Relaxed structures: P63/mmc MgMoN2(0001) on P63/mmc MoSe2(0001)

4 cells of MgMoN2(0001) on 3 of MoSe2(0001), with [11-20] along [1-100]; the film is strained by −1.4% and −1.4% in the plane and +0.6% along its normal. The learned potential PET-MAD placed the film on the substrate, for up to three pairs of terminations. DFT then relaxed up to 6 Å on each side of the interface, with the rest of the substrate held and the rest of the film rigid, and the same atoms of each slab alone.

The strained slab of P63/mmc MgMoN2(0001) alone (20 Mg, 20 Mo and 40 N atoms), relaxed in r2SCAN+rVV10:
80
Lattice="0 5.733 0 -4.9649 -2.8665 0 0 0 40.32" pbc="T T F"
Mg -3.225 0.478 7.156
Mg -3.225 3.345 7.156
N -4.058 -0.955 8.313
N -4.058 1.912 8.313
N -1.623 0.478 8.382
N -1.623 3.345 8.382
Mo -4.928 -2.388 9.557
Mo -2.418 -0.955 9.62
Mo -4.928 0.478 9.557
Mo -2.418 1.911 9.62
N -4.098 -0.955 10.876
N -1.588 0.478 10.907
N -4.098 1.912 10.876
N -1.588 3.345 10.907
Mg -3.261 0.478 12.216
Mg -0.769 1.911 12.225
Mg -3.261 3.345 12.216
Mg -0.769 4.778 12.225
N -4.912 -2.388 13.575
N -2.429 -0.955 13.575
N -4.912 0.478 13.575
N -2.429 1.912 13.575
Mo -4.086 -0.955 14.875
Mo -1.603 0.478 14.875
Mo -4.086 1.911 14.875
Mo -1.603 3.344 14.875
N -4.912 -2.389 16.173
N -2.43 -0.956 16.173
N -4.912 0.477 16.173
N -2.43 1.91 16.173
Mg -3.257 0.478 17.517
Mg -0.774 1.911 17.517
Mg -3.257 3.344 17.517
Mg -0.774 4.778 17.517
N -4.083 -0.955 18.862
N -1.601 0.478 18.862
N -4.083 1.912 18.862
N -1.601 3.345 18.862
Mo -4.908 -2.39 20.16
Mo -2.426 -0.956 20.16
Mo -4.908 0.477 20.16
Mo -2.426 1.91 20.16
N -4.082 -0.956 21.458
N -1.6 0.477 21.458
N -4.082 1.911 21.458
N -1.6 3.344 21.458
Mg -3.256 0.478 22.803
Mg -0.773 1.911 22.803
Mg -3.256 3.345 22.803
Mg -0.773 4.778 22.803
N -4.912 -2.388 24.146
N -2.429 -0.955 24.146
N -4.912 0.478 24.146
N -2.429 1.912 24.146
Mo -4.086 -0.955 25.446
Mo -1.603 0.478 25.446
Mo -4.086 1.911 25.446
Mo -1.603 3.344 25.446
N -4.912 -2.389 26.745
N -2.43 -0.956 26.745
N -4.912 0.477 26.745
N -2.43 1.91 26.745
Mg -3.251 0.479 28.092
Mg -0.777 1.912 28.096
Mg -3.251 3.345 28.092
Mg -0.777 4.779 28.096
N -4.069 -0.956 29.4
N -1.611 0.477 29.439
N -4.069 1.91 29.4
N -1.611 3.344 29.439
Mo -4.894 -2.393 30.685
Mo -2.438 -0.959 30.749
Mo -4.894 0.474 30.685
Mo -2.438 1.908 30.749
N -4.091 -0.958 31.932
N -4.091 1.909 31.932
N -1.584 0.475 31.998
N -1.584 3.342 31.998
Mg -0.734 1.91 33.191
Mg -0.734 4.777 33.191
